Relaxed structures: F-43m AlSb(110) on P4/nmm BiOI(001)

6 cells of AlSb(110) on 10 of BiOI(001), with [1-10] along [130]; the film is strained by +2.5% and −3.4% in the plane and −0.2% along its normal. The learned potential PET-MAD placed the film on the substrate, for up to three pairs of terminations. DFT then relaxed up to 6 Å on each side of the interface, with the rest of the substrate held and the rest of the film rigid, and the same atoms of each slab alone.

The interface (66 Al, 40 Bi, 40 I, 40 O and 66 Sb atoms), relaxed in r2SCAN+rVV10:
252
Lattice="3.9947 11.9842 0 -11.9842 3.9947 0 0 0 56" pbc="T T F"
I -9.988 3.998 7.46
I -5.993 3.998 7.46
I -1.999 3.998 7.46
I -9.988 7.993 7.46
I -5.993 7.993 7.46
I -1.999 7.993 7.46
I 1.996 7.993 7.46
I -5.993 11.988 7.46
I -1.999 11.988 7.46
I 1.996 11.988 7.46
Bi -3.998 1.995 9.318
Bi -0.003 1.995 9.318
Bi -7.993 5.989 9.318
Bi -3.998 5.989 9.318
Bi -0.003 5.989 9.318
Bi -7.993 9.984 9.318
Bi -3.998 9.984 9.318
Bi -0.003 9.984 9.318
Bi -7.993 13.979 9.318
Bi -3.998 13.979 9.318
O 0 0 10.535
O -1.998 1.996 10.534
O -7.99 3.994 10.535
O -3.995 3.994 10.535
O 0 3.994 10.535
O -9.987 5.99 10.534
O -5.992 5.991 10.534
O -1.998 5.99 10.534
O 1.997 5.99 10.534
O -7.99 7.989 10.535
O -3.995 7.989 10.535
O 0 7.989 10.535
O -5.992 9.985 10.534
O -1.998 9.985 10.534
O 1.997 9.985 10.534
O -7.99 11.984 10.535
O -3.995 11.984 10.535
O 0 11.984 10.535
O -5.992 13.98 10.534
O -1.998 13.98 10.534
Bi -9.987 3.995 11.755
Bi -5.992 3.995 11.755
Bi -1.997 3.995 11.755
Bi -9.987 7.989 11.755
Bi -5.992 7.989 11.755
Bi -1.997 7.99 11.755
Bi 1.997 7.989 11.755
Bi -5.992 11.984 11.755
Bi -1.997 11.984 11.755
Bi 1.997 11.984 11.755
I -3.995 1.997 13.598
I 0 1.997 13.598
I -7.989 5.992 13.598
I -3.995 5.992 13.598
I 0 5.992 13.598
I -7.989 9.987 13.598
I -3.995 9.987 13.598
I 0 9.987 13.598
I -7.989 13.982 13.598
I -3.995 13.982 13.598
I -9.987 3.995 16.699
I -5.992 3.995 16.699
I -1.997 3.995 16.699
I -9.987 7.989 16.699
I -5.992 7.989 16.699
I -1.997 7.99 16.699
I 1.997 7.989 16.699
I -5.992 11.984 16.699
I -1.997 11.984 16.699
I 1.997 11.984 16.699
Bi -3.995 1.997 18.542
Bi 0 1.997 18.542
Bi -7.989 5.992 18.542
Bi -3.995 5.992 18.542
Bi 0 5.992 18.542
Bi -7.989 9.987 18.542
Bi -3.995 9.987 18.542
Bi 0 9.987 18.542
Bi -7.989 13.982 18.542
Bi -3.995 13.982 18.542
O -5.992 5.997 19.745
O -2 13.977 19.745
O -1.99 2.008 19.763
O -8.001 3.985 19.752
O -3.984 4.005 19.752
O -0.001 3.998 19.761
O -9.995 5.98 19.764
O -1.994 6.003 19.766
O 1.99 5.989 19.761
O -7.999 7.986 19.753
O -3.992 7.996 19.764
O 0 7.992 19.762
O -5.992 9.988 19.758
O -1.998 9.986 19.759
O 2.003 9.99 19.761
O -7.991 11.983 19.764
O -3.999 11.978 19.764
O 0.01 11.989 19.754
O -5.995 13.969 19.767
O -7.988 15.975 19.762
Bi -9.988 4.001 20.973
Bi -5.996 3.992 20.967
Bi -1.994 3.993 20.97
Bi -9.986 7.996 20.976
Bi -5.988 7.986 20.968
Bi -1.996 7.992 20.974
Bi 1.995 7.987 20.978
Bi -5.99 11.985 20.973
Bi -2.004 11.987 20.972
Bi 1.994 11.976 20.973
I -3.998 2.051 22.756
I -7.983 5.938 22.761
I -4.028 6.018 22.811
I -8.017 9.934 22.786
I 0.024 10.04 22.794
I -3.961 13.958 22.824
I 0.003 1.997 22.885
I 0.005 6.019 22.86
I -3.995 9.987 22.864
I -7.999 13.951 22.862
Sb -2.518 4.982 26.306
Sb -1.225 8.976 26.322
Sb -7.145 11.108 26.33
Sb -5.845 15.11 26.295
Sb -8.512 7.127 26.35
Sb 0.145 12.959 26.359
Al -4.443 3.409 27.119
Al -10.438 5.533 27.115
Al -3.143 7.393 27.115
Al -9.09 9.549 27.128
Al -1.803 11.396 27.125
Al -7.765 13.527 27.1
Al -4.601 14.635 28.627
Sb -6.391 4.125 28.747
Al -1.273 4.625 28.652
Al -7.263 6.641 28.662
Al 0.047 8.627 28.653
Al -5.926 10.635 28.666
Al 1.393 12.607 28.691
Sb -0.407 2.122 28.772
Sb 0.921 6.128 28.769
Sb -5.066 8.117 28.763
Sb 2.26 10.104 28.764
Sb -3.733 12.122 28.76
Al -4.892 3.636 30.923
Sb -2.686 5.116 30.891
Al -10.884 5.607 30.932
Sb -8.685 7.094 30.899
Al -3.555 7.626 30.927
Sb -1.356 9.116 30.895
Al -9.556 9.605 30.928
Sb -7.353 11.087 30.899
Al -2.228 11.624 30.927
Sb -0.029 13.11 30.908
Al -8.219 13.598 30.927
Sb -6.014 15.082 30.883
Sb -0.377 2.117 33.087
Sb -6.369 4.115 33.087
Al -1.237 4.624 33.087
Sb 0.955 6.112 33.087
Al -7.229 6.621 33.087
Sb -5.038 8.11 33.087
Al 0.095 8.618 33.087
Sb 2.286 10.107 33.087
Al -5.897 10.616 33.087
Sb -3.706 12.104 33.087
Al 1.426 12.613 33.087
Al -4.566 14.611 33.087
Al -4.899 3.625 35.263
Sb -2.707 5.113 35.263
Al -10.891 5.622 35.263
Sb -8.699 7.111 35.263
Al -3.567 7.62 35.263
Sb -1.376 9.108 35.263
Al -9.559 9.617 35.263
Sb -7.368 11.105 35.263
Al -2.235 11.614 35.263
Sb -0.044 13.103 35.263
Al -8.227 13.612 35.263
Sb -6.036 15.1 35.263
Sb -0.377 2.117 37.438
Sb -6.369 4.115 37.438
Al -1.237 4.624 37.439
Sb 0.955 6.112 37.438
Al -7.229 6.621 37.439
Sb -5.038 8.11 37.438
Al 0.095 8.618 37.439
Sb 2.286 10.107 37.438
Al -5.897 10.616 37.439
Sb -3.706 12.104 37.438
Al 1.426 12.613 37.439
Al -4.566 14.611 37.439
Al -4.899 3.625 39.614
Sb -2.707 5.113 39.614
Al -10.891 5.622 39.614
Sb -8.699 7.111 39.614
Al -3.567 7.62 39.614
Sb -1.376 9.108 39.614
Al -9.559 9.617 39.614
Sb -7.368 11.105 39.614
Al -2.235 11.614 39.614
Sb -0.044 13.103 39.614
Al -8.227 13.612 39.614
Sb -6.036 15.1 39.614
Sb -0.377 2.117 41.79
Sb -6.369 4.115 41.79
Al -1.237 4.624 41.79
Sb 0.955 6.112 41.79
Al -7.229 6.621 41.79
Sb -5.038 8.11 41.79
Al 0.095 8.618 41.79
Sb 2.286 10.107 41.79
Al -5.897 10.616 41.79
Sb -3.706 12.104 41.79
Al 1.426 12.613 41.79
Al -4.566 14.611 41.79
Al -4.883 3.624 43.946
Al -10.875 5.622 43.946
Al -3.551 7.619 43.946
Al -9.543 9.617 43.946
Al -2.219 11.614 43.946
Al -8.211 13.611 43.946
Sb -2.68 5.111 43.986
Sb -8.672 7.108 43.986
Sb -1.349 9.105 43.986
Sb -7.341 11.103 43.986
Sb -0.017 13.1 43.986
Sb -6.009 15.097 43.986
Sb -0.396 2.13 46.098
Sb -6.388 4.127 46.098
Sb 0.935 6.125 46.098
Sb -5.057 8.122 46.098
Sb 2.267 10.12 46.098
Sb -3.725 12.117 46.098
Al -1.267 4.64 46.236
Al -7.259 6.638 46.236
Al 0.065 8.635 46.236
Al -5.927 10.632 46.236
Al 1.397 12.63 46.236
Al -4.596 14.627 46.236
Al -4.433 3.471 47.727
Al -10.425 5.468 47.727
Al -3.101 7.466 47.727
Al -9.094 9.463 47.727
Al -1.77 11.46 47.727
Al -7.762 13.458 47.727
Sb -2.531 5.057 48.557
Sb -8.523 7.055 48.557
Sb -1.199 9.052 48.557
Sb -7.191 11.049 48.557
Sb 0.132 13.047 48.557
Sb -5.86 15.044 48.557

The strained slab of F-43m AlSb(110) alone (66 Al and 66 Sb atoms), relaxed in r2SCAN+rVV10:
132
Lattice="3.9947 11.9842 0 -11.9842 3.9947 0 0 0 35.84" pbc="T T F"
Sb -2.52 5.048 6.804
Sb -8.512 7.045 6.803
Sb -1.187 9.042 6.803
Sb -7.18 11.039 6.803
Sb 0.143 13.037 6.803
Sb -5.848 15.034 6.805
Al -4.423 3.462 7.632
Al -10.416 5.459 7.633
Al -3.091 7.457 7.633
Al -9.084 9.454 7.631
Al -1.76 11.451 7.633
Al -7.752 13.448 7.632
Al -1.259 4.633 9.126
Al -7.252 6.63 9.126
Al 0.073 8.628 9.126
Al -5.92 10.625 9.125
Al 1.404 12.622 9.126
Al -4.588 14.62 9.127
Sb -0.39 2.123 9.261
Sb -6.381 4.121 9.261
Sb 0.942 6.119 9.26
Sb -5.05 8.116 9.26
Sb 2.274 10.114 9.261
Sb -3.719 12.11 9.261
Al -4.876 3.617 11.414
Sb -2.676 5.105 11.374
Al -10.868 5.615 11.414
Sb -8.668 7.101 11.374
Al -3.544 7.613 11.413
Sb -1.344 9.1 11.373
Al -9.537 9.609 11.413
Sb -7.337 11.095 11.374
Al -2.213 11.607 11.413
Sb -0.013 13.093 11.374
Al -8.205 13.604 11.414
Sb -6.006 15.091 11.374
Sb -0.37 2.11 13.567
Sb -6.363 4.107 13.567
Al -1.23 4.617 13.567
Sb 0.961 6.105 13.567
Al -7.222 6.614 13.567
Sb -5.031 8.102 13.567
Al 0.101 8.611 13.567
Sb 2.293 10.1 13.567
Al -5.891 10.609 13.567
Sb -3.699 12.097 13.567
Al 1.433 12.606 13.567
Al -4.559 14.603 13.567
Al -4.892 3.618 15.743
Sb -2.701 5.106 15.743
Al -10.884 5.615 15.743
Sb -8.693 7.104 15.743
Al -3.56 7.613 15.743
Sb -1.369 9.101 15.743
Al -9.553 9.61 15.743
Sb -7.361 11.098 15.743
Al -2.229 11.607 15.743
Sb -0.038 13.096 15.743
Al -8.221 13.605 15.743
Sb -6.03 15.093 15.743
Sb -0.37 2.11 17.918
Sb -6.363 4.107 17.918
Al -1.23 4.617 17.919
Sb 0.961 6.105 17.918
Al -7.222 6.614 17.919
Sb -5.031 8.102 17.918
Al 0.101 8.611 17.919
Sb 2.293 10.1 17.918
Al -5.891 10.609 17.919
Sb -3.699 12.097 17.918
Al 1.433 12.606 17.919
Al -4.559 14.603 17.919
Al -4.892 3.618 20.094
Sb -2.701 5.106 20.094
Al -10.884 5.615 20.094
Sb -8.693 7.104 20.094
Al -3.56 7.613 20.094
Sb -1.369 9.101 20.094
Al -9.553 9.61 20.094
Sb -7.361 11.098 20.094
Al -2.229 11.607 20.094
Sb -0.038 13.096 20.094
Al -8.221 13.605 20.094
Sb -6.03 15.093 20.094
Sb -0.37 2.11 22.27
Sb -6.363 4.107 22.27
Al -1.23 4.617 22.27
Sb 0.961 6.105 22.27
Al -7.222 6.614 22.27
Sb -5.031 8.102 22.27
Al 0.101 8.611 22.27
Sb 2.293 10.1 22.27
Al -5.891 10.609 22.27
Sb -3.699 12.097 22.27
Al 1.433 12.606 22.27
Al -4.559 14.603 22.27
Al -4.876 3.617 24.425
Al -10.868 5.615 24.425
Al -3.545 7.612 24.425
Al -9.537 9.609 24.425
Al -2.213 11.607 24.425
Al -8.205 13.604 24.425
Sb -2.674 5.103 24.466
Sb -8.666 7.101 24.466
Sb -1.342 9.098 24.466
Sb -7.334 11.095 24.466
Sb -0.01 13.093 24.466
Sb -6.003 15.09 24.466
Sb -0.39 2.123 26.578
Sb -6.382 4.12 26.578
Sb 0.942 6.117 26.578
Sb -5.05 8.115 26.578
Sb 2.273 10.112 26.578
Sb -3.719 12.11 26.578
Al -1.26 4.633 26.716
Al -7.252 6.63 26.716
Al 0.071 8.628 26.716
Al -5.921 10.625 26.716
Al 1.403 12.622 26.716
Al -4.589 14.62 26.716
Al -4.426 3.464 28.206
Al -10.419 5.461 28.206
Al -3.095 7.458 28.206
Al -9.087 9.456 28.206
Al -1.763 11.453 28.206
Al -7.755 13.451 28.206
Sb -2.524 5.05 29.037
Sb -8.516 7.047 29.037
Sb -1.193 9.045 29.037
Sb -7.185 11.042 29.037
Sb 0.139 13.04 29.037
Sb -5.853 15.037 29.037
